Relaxed point defects in Cd5Sn3Ge2N10 (Pna21)

Each is one defect in a periodic cell, named by the atoms that it adds and removes. Nearby atoms may have rearranged, and its site needn't be the most stable one. Unless it was free, the lattice is the bulk crystal's, which may come from another functional.

One N vacancy (Cd40Ge16N79Sn24, charge -1), relaxed in r2SCAN:
159
Lattice="0 7.0537 -5.6118 0 7.0537 5.6118 29.4611 0 0" pbc="T T T"
N 6.21 7.839 -3.748
N 12.115 7.888 -3.705
N 18.065 7.692 -3.551
N 23.892 7.694 -3.558
N 0.389 7.852 -3.555
N 0.755 4.505 -3.36
N 6.636 4.549 -3.363
N 12.368 4.547 -3.365
N 24.051 4.591 -3.356
N 3.501 5.944 -3.354
N 9.327 6.009 -3.355
N 21.357 6.033 -3.357
N 27.112 6.02 -3.376
N 15.486 6.059 -3.375
N 18.226 4.628 -3.349
Ge 2.548 4.413 -2.8
Ge 8.425 4.447 -2.81
Sn 14.343 4.43 -2.798
Sn 20.205 4.409 -2.804
Sn 26.024 4.381 -2.802
Ge 23.144 6.148 -2.807
Sn 29.073 6.132 -2.789
Sn 5.482 6.172 -2.809
Sn 11.301 6.212 -2.8
Ge 17.278 6.168 -2.805
Cd 2.518 7.947 -2.828
Cd 14.236 7.879 -2.803
Cd 20.208 7.9 -2.812
Cd 26.041 7.924 -2.812
Cd 8.284 7.979 -2.827
Cd 5.458 9.73 -2.809
Cd 17.274 9.7 -2.802
Cd 23.026 9.668 -2.82
Cd 28.946 9.748 -2.81
Cd 11.282 9.786 -2.803
N 2.608 4.309 -0.927
N 8.523 4.324 -0.944
N 17.345 6.275 -0.932
N 23.25 6.273 -0.94
N 2.608 11.361 -0.927
N 8.506 11.368 -0.939
N 5.575 6.421 -0.757
N 14.332 11.365 -0.825
N 20.306 4.17 -0.75
N 26.13 4.168 -0.747
N 14.344 4.305 -0.748
N 29.067 6.258 -0.748
N 11.399 6.388 -0.732
N 20.308 11.224 -0.75
N 26.13 11.222 -0.747
N 2.348 1.032 -0.574
N 5.406 2.469 -0.551
N 17.089 2.493 -0.588
N 22.839 2.509 -0.554
N 28.704 2.551 -0.554
N 2.348 8.084 -0.574
N 8.107 8.085 -0.56
N 20.143 8.119 -0.551
N 17.077 9.546 -0.552
N 22.837 9.561 -0.554
N 28.704 9.604 -0.554
N 8.106 1.035 -0.547
N 13.975 0.973 -0.547
N 20.149 1.065 -0.544
N 25.964 1.109 -0.548
N 11.246 2.449 -0.506
N 13.973 8.003 -0.542
N 25.964 8.163 -0.549
N 5.405 9.521 -0.549
N 11.256 9.464 -0.544
Sn 0.388 0.924 0.016
Ge 6.316 0.916 -0.002
Ge 12.188 0.885 0.014
Sn 18.172 0.856 0.006
Sn 23.984 0.884 0
Sn 15.137 2.585 0.031
Ge 21.052 2.624 0.001
Ge 26.912 2.645 0.005
Sn 3.432 2.676 0
Sn 9.246 2.662 0.004
Cd 0.516 4.362 -0.003
Cd 6.437 4.446 -0.021
Cd 12.232 4.421 -0.005
Cd 18.153 4.395 -0.004
Cd 23.985 4.374 -0.005
Cd 21.171 6.145 -0.016
Cd 3.426 6.187 -0.005
Cd 9.238 6.221 0.019
Cd 15.264 6.205 0.016
Cd 26.941 6.16 -0.017
Ge 12.188 7.908 0.031
Sn 18.168 7.904 0.008
Sn 23.984 7.937 0
Sn 0.388 7.977 0.015
Ge 6.317 7.969 -0.002
Sn 3.432 9.728 0.002
Sn 9.26 9.709 -0.004
Sn 15.098 9.661 -0.013
Ge 21.049 9.675 0
Ge 26.912 9.699 0.005
Cd 0.516 11.416 -0.004
Cd 18.156 11.449 -0.002
Cd 23.984 11.426 -0.005
Cd 6.432 11.499 -0.018
Cd 12.226 11.501 -0.017
Cd 3.424 13.24 -0.008
Cd 15.243 13.242 -0.044
Cd 21.173 13.197 -0.013
Cd 26.942 13.214 -0.018
Cd 9.255 13.272 -0.02
N 20.953 2.745 1.868
N 26.851 2.75 1.878
N 12.065 7.717 1.899
N 6.197 7.849 1.862
N 20.951 9.802 1.866
N 26.851 9.806 1.878
N 15.092 9.751 2.039
N 15.182 2.694 2.07
N 3.317 2.887 2.053
N 9.149 2.913 2.058
N 18.089 7.698 2.063
N 23.898 7.698 2.055
N 0.389 7.853 2.057
N 3.326 9.945 2.055
N 9.18 9.957 2.051
N 6.588 4.533 2.249
N 27.113 6.021 2.236
N 0.753 4.504 2.253
N 18.25 4.639 2.257
N 24.055 4.591 2.257
N 3.491 5.947 2.259
N 9.226 6.034 2.272
N 21.368 6.038 2.25
N 15.524 6.078 2.256
Sn 14.259 4.448 2.698
Ge 2.546 4.411 2.811
Sn 20.223 4.413 2.807
Sn 26.028 4.38 2.81
Ge 8.372 4.456 2.807
Sn 11.262 5.977 2.783
Sn 29.075 6.133 2.822
Sn 5.474 6.179 2.801
Ge 17.3 6.174 2.817
Ge 23.152 6.151 2.805
Cd 14.189 7.84 2.797
Cd 20.219 7.903 2.806
Cd 26.045 7.925 2.8
Cd 2.519 7.951 2.783
Cd 8.279 8 2.794
Cd 11.319 9.648 2.808
Cd 5.473 9.746 2.799
Cd 17.23 9.676 2.768
Cd 23.024 9.67 2.79
Cd 28.945 9.749 2.802
N 17.358 6.275 4.692
N 23.252 6.273 4.672
N 29.068 6.258 4.864
N 5.573 6.424 4.855
N 11.387 6.439 4.851

One Cd vacancy (Cd39Ge16N80Sn24, charge -1, atomic moments summing to 0.7 μB), loosely relaxed in r2SCAN:
159
Lattice="0 7.0537 -5.6118 0 7.0537 5.6118 29.4611 0 0" pbc="T T T"
N 12.12 7.871 -3.778
N 6.207 7.836 -3.747
N 18.072 7.702 -3.556
N 23.894 7.695 -3.54
N 0.392 7.847 -3.53
N 6.624 4.537 -3.37
N 18.233 4.637 -3.365
N 9.309 5.989 -3.374
N 27.112 6.018 -3.352
N 15.498 6.089 -3.377
N 0.754 4.501 -3.34
N 12.373 4.529 -3.325
N 24.051 4.59 -3.336
N 3.499 5.939 -3.342
N 21.359 6.037 -3.347
Sn 11.318 6.187 -2.933
Ge 2.553 4.406 -2.788
Ge 8.424 4.429 -2.824
Sn 20.199 4.412 -2.802
Sn 26.021 4.378 -2.781
Sn 14.326 4.461 -2.841
Ge 23.14 6.149 -2.79
Sn 29.074 6.127 -2.766
Sn 5.491 6.167 -2.809
Ge 17.279 6.175 -2.813
Cd 2.532 7.943 -2.81
Cd 14.211 7.898 -2.848
Cd 20.194 7.905 -2.805
Cd 26.037 7.923 -2.791
Cd 8.316 7.966 -2.838
Cd 5.492 9.732 -2.807
Cd 17.217 9.686 -2.815
Cd 23.01 9.668 -2.806
Cd 28.947 9.745 -2.789
Cd 11.362 9.771 -2.84
N 8.502 4.297 -0.958
N 8.51 11.352 -0.966
N 2.602 4.3 -0.913
N 17.377 6.272 -0.941
N 23.252 6.272 -0.924
N 2.606 11.355 -0.913
N 14.397 4.348 -0.787
N 5.564 6.412 -0.753
N 11.386 6.445 -0.846
N 14.345 11.402 -0.772
N 20.311 4.172 -0.746
N 26.129 4.167 -0.725
N 29.066 6.259 -0.724
N 11.136 9.245 -0.684
N 20.298 11.227 -0.741
N 26.13 11.221 -0.725
N 2.348 1.027 -0.555
N 8.108 1.009 -0.563
N 13.975 1.01 -0.587
N 11.248 2.486 -0.579
N 17.095 2.497 -0.584
N 14.002 8.024 -0.587
N 2.349 8.081 -0.555
N 8.102 8.06 -0.562
N 17.064 9.533 -0.566
N 20.146 1.065 -0.541
N 25.964 1.108 -0.528
N 5.405 2.458 -0.545
N 22.84 2.508 -0.538
N 28.704 2.548 -0.531
N 20.149 8.119 -0.541
N 25.963 8.162 -0.527
N 5.408 9.514 -0.544
N 22.837 9.564 -0.54
N 28.705 9.602 -0.531
Cd 12.252 4.452 -0.108
Sn 0.392 0.923 0.039
Ge 6.332 0.905 -0.003
Ge 12.173 0.913 -0.048
Sn 18.156 0.85 -0.001
Sn 23.98 0.883 0.016
Sn 9.279 2.635 -0.028
Sn 15.122 2.623 -0.006
Ge 21.044 2.623 0.007
Ge 26.912 2.643 0.025
Sn 3.441 2.671 0.013
Cd 0.519 4.36 0.015
Cd 6.455 4.437 -0.022
Cd 18.143 4.394 -0.003
Cd 23.975 4.373 0.014
Cd 21.157 6.146 -0.005
Cd 3.432 6.178 0.004
Cd 9.281 6.193 -0.037
Cd 15.271 6.228 -0.019
Cd 26.937 6.16 0.005
Ge 12.236 7.888 -0.006
Sn 18.16 7.91 0.003
Sn 23.979 7.939 0.016
Sn 0.392 7.978 0.038
Ge 6.324 7.956 -0.001
Sn 3.442 9.726 0.013
Sn 9.24 9.704 -0.009
Sn 15.068 9.708 -0.009
Ge 21.041 9.679 0.007
Ge 26.912 9.697 0.025
Cd 0.521 11.414 0.015
Cd 18.105 11.445 -0.019
Cd 23.975 11.427 0.014
Cd 6.46 11.498 -0.024
Cd 3.434 13.233 0.005
Cd 9.312 13.232 -0.027
Cd 21.155 13.197 -0.005
Cd 26.938 13.213 0.005
Cd 15.166 13.267 -0.02
N 12.129 7.811 1.849
N 26.853 2.75 1.9
N 20.95 2.751 1.874
N 6.215 7.834 1.866
N 20.952 9.802 1.874
N 26.853 9.803 1.9
N 15.118 2.746 2.032
N 9.167 2.877 2.032
N 15.128 9.788 2.036
N 9.154 9.927 2.036
N 3.327 2.882 2.068
N 12.393 4.585 2.142
N 18.074 7.689 2.059
N 23.894 7.694 2.071
N 0.393 7.847 2.081
N 3.329 9.936 2.069
N 6.624 4.538 2.244
N 9.338 5.971 2.223
N 15.489 6.081 2.229
N 0.754 4.502 2.272
N 18.226 4.636 2.26
N 24.052 4.59 2.276
N 3.5 5.94 2.27
N 21.358 6.034 2.265
N 27.112 6.018 2.259
Cd 11.341 9.711 2.74
Ge 2.553 4.407 2.823
Ge 8.429 4.426 2.775
Sn 20.196 4.411 2.816
Sn 26.021 4.378 2.83
Sn 14.326 4.459 2.837
Ge 23.14 6.148 2.821
Sn 29.074 6.128 2.845
Sn 5.491 6.167 2.806
Sn 11.317 6.188 2.839
Ge 17.266 6.174 2.812
Cd 2.532 7.943 2.802
Cd 8.327 7.939 2.783
Cd 14.218 7.894 2.779
Cd 20.196 7.902 2.807
Cd 26.037 7.923 2.82
Cd 5.495 9.729 2.806
Cd 17.232 9.685 2.771
Cd 23.01 9.667 2.807
Cd 28.947 9.745 2.823
N 17.332 6.281 4.684
N 23.25 6.271 4.688
N 11.335 6.526 4.82
N 29.066 6.258 4.888
N 5.566 6.414 4.859

One Ge vacancy (Cd40Ge15N80Sn24, charge -4), loosely relaxed in r2SCAN:
159
Lattice="0 7.0537 -5.6118 0 7.0537 5.6118 29.4611 0 0" pbc="T T T"
N 6.134 7.841 -3.722
N 12.16 7.815 -3.738
N 0.379 7.866 -3.551
N 18.069 7.694 -3.525
N 23.887 7.702 -3.528
N 0.712 4.509 -3.382
N 6.64 4.502 -3.397
N 12.386 4.551 -3.377
N 3.474 5.912 -3.352
N 9.333 5.975 -3.38
N 27.104 6.028 -3.355
N 18.23 4.639 -3.327
N 24.049 4.598 -3.325
N 21.358 6.039 -3.33
N 15.495 6.075 -3.336
Cd 8.175 7.967 -2.995
Cd 2.586 7.937 -2.863
Cd 5.489 9.716 -2.9
Ge 2.529 4.395 -2.815
Ge 8.416 4.41 -2.846
Sn 20.205 4.416 -2.778
Sn 26.036 4.386 -2.779
Sn 14.321 4.453 -2.772
Sn 29.091 6.145 -2.782
Sn 5.505 6.169 -2.849
Sn 11.271 6.199 -2.82
Ge 17.273 6.173 -2.775
Ge 23.147 6.155 -2.778
Cd 14.2 7.895 -2.798
Cd 20.206 7.904 -2.782
Cd 26.059 7.927 -2.785
Cd 11.286 9.698 -2.836
Cd 17.239 9.689 -2.797
Cd 23.03 9.677 -2.792
Cd 28.975 9.755 -2.793
N 8.608 4.307 -0.989
N 8.59 11.338 -1.006
N 2.484 4.295 -0.948
N 17.353 6.279 -0.903
N 23.239 6.28 -0.911
N 2.557 11.372 -0.948
N 5.561 6.358 -0.764
N 11.437 6.413 -0.767
N 8.375 0.964 -0.708
N 5.363 2.658 -0.676
N 20.298 4.174 -0.723
N 26.111 4.17 -0.723
N 14.374 4.34 -0.732
N 29.037 6.292 -0.743
N 20.297 11.226 -0.723
N 26.116 11.225 -0.724
N 14.352 11.377 -0.724
N 2.345 1.049 -0.582
N 8.096 8.048 -0.632
N 2.352 8.093 -0.604
N 5.408 9.496 -0.583
N 11.25 9.454 -0.565
N 14.023 0.971 -0.539
N 20.141 1.069 -0.519
N 25.949 1.114 -0.526
N 11.342 2.453 -0.547
N 17.088 2.497 -0.54
N 22.829 2.513 -0.524
N 28.679 2.549 -0.546
N 13.996 8.03 -0.541
N 20.144 8.123 -0.52
N 25.952 8.173 -0.527
N 17.084 9.547 -0.543
N 22.831 9.569 -0.524
N 28.691 9.61 -0.541
Sn 9.274 2.599 -0.067
Cd 6.482 4.398 -0.065
Cd 3.44 6.146 -0.071
Cd 9.224 6.212 -0.053
Ge 6.295 7.921 -0.065
Sn 9.229 9.661 -0.055
Cd 6.467 11.484 -0.056
Sn 0.419 0.942 0.019
Ge 12.2 0.886 -0.004
Sn 18.161 0.854 0.031
Sn 23.984 0.889 0.029
Sn 15.111 2.614 0.039
Ge 21.044 2.628 0.028
Ge 26.912 2.647 0.025
Sn 3.484 2.702 -0.034
Cd 0.496 4.378 0.008
Cd 12.2 4.441 -0.005
Cd 18.139 4.399 0.023
Cd 23.988 4.379 0.024
Cd 21.167 6.146 0.015
Cd 15.237 6.23 0.024
Cd 26.952 6.168 0.002
Ge 12.181 7.932 0.003
Sn 18.166 7.909 0.031
Sn 23.987 7.945 0.028
Sn 0.423 7.995 0.014
Sn 15.109 9.659 0.041
Ge 21.046 9.682 0.028
Ge 26.92 9.703 0.025
Sn 3.453 9.755 -0.043
Cd 0.537 11.442 -0.016
Cd 18.139 11.45 0.024
Cd 23.992 11.433 0.024
Cd 12.17 11.458 -0.018
Cd 9.191 13.246 -0.019
Cd 21.164 13.199 0.015
Cd 26.957 13.22 0.005
Cd 3.527 13.289 -0.008
Cd 15.231 13.271 0.021
N 6.189 7.792 1.8
N 20.946 2.751 1.895
N 26.834 2.752 1.898
N 12.144 7.821 1.877
N 20.947 9.804 1.895
N 26.833 9.806 1.898
N 3.266 2.895 2.029
N 9.214 2.874 1.996
N 3.265 9.927 2.009
N 9.187 9.937 1.987
N 15.134 2.746 2.081
N 18.071 7.694 2.086
N 23.885 7.703 2.083
N 0.378 7.869 2.056
N 15.135 9.79 2.081
N 6.667 4.518 2.172
N 12.387 4.57 2.248
N 3.459 5.939 2.181
N 9.338 5.968 2.189
N 0.709 4.517 2.254
N 18.23 4.64 2.284
N 24.048 4.598 2.287
N 21.357 6.039 2.282
N 27.098 6.031 2.255
N 15.494 6.08 2.277
Ge 8.43 4.406 2.742
Ge 2.538 4.424 2.79
Sn 20.204 4.416 2.834
Sn 26.035 4.386 2.832
Sn 14.321 4.46 2.847
Sn 5.481 6.117 2.79
Sn 11.257 6.209 2.815
Ge 17.273 6.174 2.837
Ge 23.146 6.155 2.834
Sn 29.081 6.155 2.829
Cd 2.57 7.931 2.78
Cd 14.187 7.895 2.82
Cd 20.207 7.904 2.831
Cd 26.055 7.93 2.827
Cd 8.207 7.962 2.774
Cd 5.477 9.665 2.786
Cd 11.26 9.694 2.806
Cd 17.239 9.687 2.818
Cd 23.031 9.677 2.82
Cd 28.973 9.759 2.815
N 17.352 6.275 4.709
N 23.237 6.278 4.701
N 5.508 6.195 4.787
N 29.042 6.29 4.868
N 11.479 6.399 4.856

One Ge vacancy (Cd40Ge15N80Sn24, charge -2, atomic moments summing to 1.4 μB), loosely relaxed in r2SCAN:
159
Lattice="0 7.0537 -5.6118 0 7.0537 5.6118 29.4611 0 0" pbc="T T T"
N 6.096 7.834 -3.819
N 12.161 7.816 -3.74
N 18.076 7.693 -3.521
N 23.888 7.703 -3.531
N 0.382 7.861 -3.549
N 0.718 4.501 -3.373
N 6.633 4.525 -3.378
N 12.388 4.552 -3.373
N 9.329 5.984 -3.383
N 27.102 6.026 -3.359
N 18.235 4.637 -3.323
N 24.047 4.599 -3.328
N 3.469 5.913 -3.333
N 21.356 6.04 -3.329
N 15.5 6.075 -3.333
Cd 8.144 7.961 -3.017
Cd 5.501 9.685 -2.898
Ge 2.529 4.39 -2.809
Ge 8.429 4.417 -2.85
Sn 20.205 4.415 -2.776
Sn 26.028 4.384 -2.785
Sn 14.329 4.452 -2.769
Sn 29.082 6.14 -2.786
Sn 5.501 6.199 -2.848
Sn 11.279 6.202 -2.821
Ge 17.277 6.172 -2.771
Ge 23.143 6.157 -2.78
Cd 2.569 7.931 -2.835
Cd 14.204 7.895 -2.797
Cd 20.206 7.907 -2.779
Cd 26.053 7.927 -2.79
Cd 11.286 9.696 -2.847
Cd 17.239 9.686 -2.792
Cd 23.026 9.676 -2.792
Cd 28.965 9.753 -2.798
N 8.604 4.297 -0.992
N 8.587 11.345 -1.005
N 2.508 4.302 -0.935
N 17.364 6.276 -0.898
N 23.242 6.28 -0.913
N 2.581 11.377 -0.932
N 5.561 6.372 -0.754
N 11.446 6.41 -0.768
N 8.266 0.966 -0.707
N 5.286 2.781 -0.715
N 20.306 4.176 -0.721
N 26.114 4.171 -0.728
N 14.374 4.336 -0.729
N 29.044 6.284 -0.747
N 20.305 11.229 -0.721
N 26.116 11.223 -0.729
N 14.361 11.377 -0.724
N 2.323 1.047 -0.587
N 8.107 8.049 -0.639
N 2.349 8.099 -0.583
N 5.415 9.512 -0.569
N 11.264 9.454 -0.572
N 14.027 0.97 -0.538
N 20.148 1.07 -0.515
N 25.951 1.113 -0.528
N 11.323 2.442 -0.546
N 17.096 2.495 -0.536
N 22.836 2.515 -0.524
N 28.682 2.552 -0.547
N 14.009 8.028 -0.54
N 20.15 8.124 -0.516
N 25.954 8.17 -0.53
N 17.094 9.546 -0.538
N 22.837 9.569 -0.524
N 28.694 9.609 -0.545
Sn 9.26 2.568 -0.08
Cd 6.542 4.453 -0.05
Cd 3.441 6.166 -0.062
Cd 9.257 6.209 -0.064
Ge 6.319 7.935 -0.067
Sn 9.256 9.663 -0.068
Sn 0.387 0.932 0.021
Ge 12.206 0.883 -0.005
Sn 18.166 0.852 0.035
Sn 23.981 0.888 0.026
Sn 15.117 2.613 0.04
Ge 21.049 2.629 0.03
Ge 26.907 2.648 0.021
Sn 3.401 2.697 0.009
Cd 0.489 4.38 0.009
Cd 12.203 4.429 -0.005
Cd 18.141 4.396 0.028
Cd 23.983 4.382 0.021
Cd 21.166 6.148 0.016
Cd 15.243 6.225 0.026
Cd 26.947 6.167 -0.003
Ge 12.196 7.93 0.001
Sn 18.17 7.907 0.035
Sn 23.984 7.944 0.025
Sn 0.409 7.99 0.016
Sn 3.458 9.748 -0.026
Sn 15.118 9.66 0.043
Ge 21.05 9.683 0.03
Ge 26.916 9.702 0.02
Cd 0.531 11.429 -0.012
Cd 18.141 11.449 0.028
Cd 23.986 11.435 0.021
Cd 6.529 11.454 -0.028
Cd 12.186 11.462 -0.016
Cd 21.164 13.201 0.016
Cd 26.947 13.216 0.001
Cd 3.426 13.285 0.04
Cd 9.208 13.277 -0.029
Cd 15.237 13.27 0.024
N 6.209 7.81 1.805
N 20.951 2.753 1.897
N 26.836 2.753 1.894
N 12.144 7.824 1.874
N 20.952 9.806 1.897
N 26.833 9.805 1.893
N 9.195 2.864 1.987
N 3.288 9.925 2.03
N 9.187 9.945 1.974
N 15.141 2.742 2.082
N 3.27 2.89 2.056
N 18.077 7.694 2.091
N 23.885 7.703 2.08
N 0.381 7.862 2.058
N 15.139 9.789 2.083
N 6.656 4.508 2.197
N 12.39 4.565 2.25
N 3.475 5.937 2.204
N 9.341 5.963 2.183
N 0.721 4.517 2.26
N 18.235 4.638 2.289
N 24.045 4.598 2.284
N 21.355 6.04 2.283
N 27.096 6.028 2.25
N 15.498 6.079 2.281
Ge 8.445 4.402 2.741
Sn 5.497 6.128 2.716
Cd 5.505 9.692 2.731
Ge 2.538 4.424 2.804
Sn 20.205 4.415 2.836
Sn 26.026 4.384 2.828
Sn 14.33 4.456 2.848
Sn 11.271 6.207 2.812
Ge 17.277 6.173 2.841
Ge 23.142 6.156 2.831
Sn 29.071 6.151 2.828
Cd 2.557 7.933 2.772
Cd 14.191 7.894 2.82
Cd 20.206 7.908 2.834
Cd 26.048 7.929 2.823
Cd 8.269 7.969 2.759
Cd 11.272 9.696 2.806
Cd 17.238 9.685 2.823
Cd 23.026 9.677 2.82
Cd 28.96 9.752 2.809
N 17.363 6.274 4.713
N 23.239 6.279 4.699
N 5.403 6.089 4.759
N 29.043 6.273 4.869
N 11.471 6.398 4.856

One Ge vacancy (Cd40Ge15N80Sn24, charge -3, atomic moments summing to 0.8 μB), loosely relaxed in r2SCAN:
159
Lattice="0 7.0537 -5.6118 0 7.0537 5.6118 29.4611 0 0" pbc="T T T"
N 6.126 7.846 -3.78
N 12.156 7.815 -3.743
N 18.071 7.694 -3.524
N 23.887 7.704 -3.525
N 0.384 7.863 -3.548
N 0.718 4.506 -3.374
N 6.635 4.519 -3.386
N 12.387 4.549 -3.38
N 9.332 5.976 -3.38
N 27.104 6.029 -3.356
N 18.232 4.637 -3.324
N 24.047 4.6 -3.324
N 3.478 5.914 -3.345
N 21.356 6.041 -3.326
N 15.497 6.074 -3.337
Cd 8.165 7.961 -2.999
Sn 5.506 6.199 -2.857
Cd 5.499 9.698 -2.891
Ge 2.531 4.397 -2.815
Ge 8.422 4.413 -2.847
Sn 20.206 4.417 -2.773
Sn 26.03 4.387 -2.78
Sn 14.328 4.452 -2.775
Sn 29.084 6.143 -2.783
Sn 11.279 6.197 -2.823
Ge 17.276 6.172 -2.774
Ge 23.145 6.157 -2.775
Cd 2.571 7.934 -2.849
Cd 14.203 7.893 -2.802
Cd 20.206 7.906 -2.778
Cd 26.054 7.929 -2.786
Cd 11.29 9.696 -2.843
Cd 17.241 9.687 -2.796
Cd 23.028 9.677 -2.788
Cd 28.966 9.754 -2.794
N 8.598 4.299 -0.988
N 8.581 11.338 -1.001
N 2.512 4.299 -0.943
N 17.356 6.278 -0.901
N 23.241 6.281 -0.908
N 2.573 11.37 -0.939
N 5.557 6.361 -0.764
N 11.439 6.41 -0.77
N 8.324 0.959 -0.708
N 5.302 2.742 -0.716
N 20.301 4.175 -0.718
N 26.116 4.173 -0.724
N 14.373 4.336 -0.735
N 29.046 6.285 -0.743
N 20.3 11.228 -0.718
N 26.118 11.227 -0.725
N 14.355 11.376 -0.728
N 2.335 1.039 -0.585
N 11.325 2.444 -0.552
N 8.102 8.044 -0.633
N 2.348 8.096 -0.594
N 5.413 9.5 -0.575
N 11.254 9.454 -0.572
N 14.02 0.97 -0.543
N 20.144 1.07 -0.514
N 25.952 1.115 -0.524
N 17.092 2.496 -0.54
N 22.832 2.516 -0.52
N 28.683 2.553 -0.545
N 13.999 8.028 -0.544
N 20.146 8.124 -0.515
N 25.954 8.172 -0.526
N 17.089 9.547 -0.542
N 22.833 9.571 -0.521
N 28.692 9.612 -0.541
Sn 9.269 2.584 -0.069
Cd 6.513 4.435 -0.054
Cd 3.434 6.164 -0.063
Cd 9.245 6.208 -0.058
Ge 6.308 7.923 -0.068
Sn 9.242 9.659 -0.06
Sn 0.4 0.938 0.023
Ge 12.201 0.883 -0.009
Sn 18.165 0.853 0.033
Sn 23.983 0.891 0.032
Sn 15.116 2.611 0.036
Ge 21.046 2.629 0.032
Ge 26.91 2.65 0.025
Sn 3.419 2.692 -0.002
Cd 0.496 4.378 0.009
Cd 12.205 4.433 -0.011
Cd 18.142 4.398 0.026
Cd 23.987 4.381 0.026
Cd 21.167 6.147 0.019
Cd 15.242 6.227 0.021
Cd 26.949 6.17 0
Ge 12.187 7.931 -0.002
Sn 18.169 7.908 0.033
Sn 23.985 7.946 0.031
Sn 0.411 7.994 0.017
Sn 3.455 9.746 -0.033
Sn 15.116 9.658 0.038
Ge 21.047 9.683 0.032
Ge 26.916 9.705 0.024
Cd 0.532 11.435 -0.011
Cd 18.142 11.45 0.027
Cd 23.99 11.435 0.026
Cd 6.488 11.477 -0.047
Cd 12.182 11.458 -0.022
Cd 21.166 13.2 0.02
Cd 26.952 13.22 0.004
Cd 3.476 13.279 0.012
Cd 9.206 13.252 -0.022
Cd 15.237 13.271 0.019
N 6.203 7.799 1.799
N 20.947 2.752 1.9
N 26.838 2.754 1.898
N 12.141 7.821 1.872
N 20.947 9.806 1.9
N 26.834 9.807 1.898
N 3.277 2.893 2.049
N 9.203 2.866 1.994
N 3.282 9.927 2.022
N 9.183 9.938 1.983
N 15.136 2.742 2.078
N 18.073 7.694 2.088
N 23.884 7.704 2.086
N 0.381 7.865 2.059
N 15.136 9.788 2.079
N 6.662 4.51 2.185
N 12.39 4.564 2.243
N 3.468 5.937 2.194
N 9.34 5.963 2.189
N 0.719 4.516 2.258
N 18.232 4.638 2.287
N 24.046 4.599 2.288
N 21.356 6.04 2.286
N 27.097 6.031 2.253
N 15.496 6.078 2.276
Ge 8.438 4.402 2.745
Sn 5.488 6.122 2.749
Cd 5.492 9.682 2.732
Ge 2.537 4.424 2.799
Sn 20.205 4.416 2.839
Sn 26.03 4.386 2.831
Sn 14.328 4.457 2.843
Sn 11.269 6.204 2.809
Ge 17.277 6.173 2.838
Ge 23.144 6.156 2.837
Sn 29.074 6.151 2.828
Cd 2.557 7.93 2.775
Cd 14.192 7.892 2.815
Cd 20.207 7.906 2.836
Cd 26.049 7.931 2.827
Cd 8.241 7.96 2.761
Cd 11.27 9.695 2.799
Cd 17.242 9.686 2.818
Cd 23.028 9.678 2.824
Cd 28.961 9.756 2.813
N 17.355 6.275 4.711
N 23.239 6.28 4.704
N 5.456 6.155 4.765
N 29.048 6.281 4.869
N 11.468 6.398 4.852
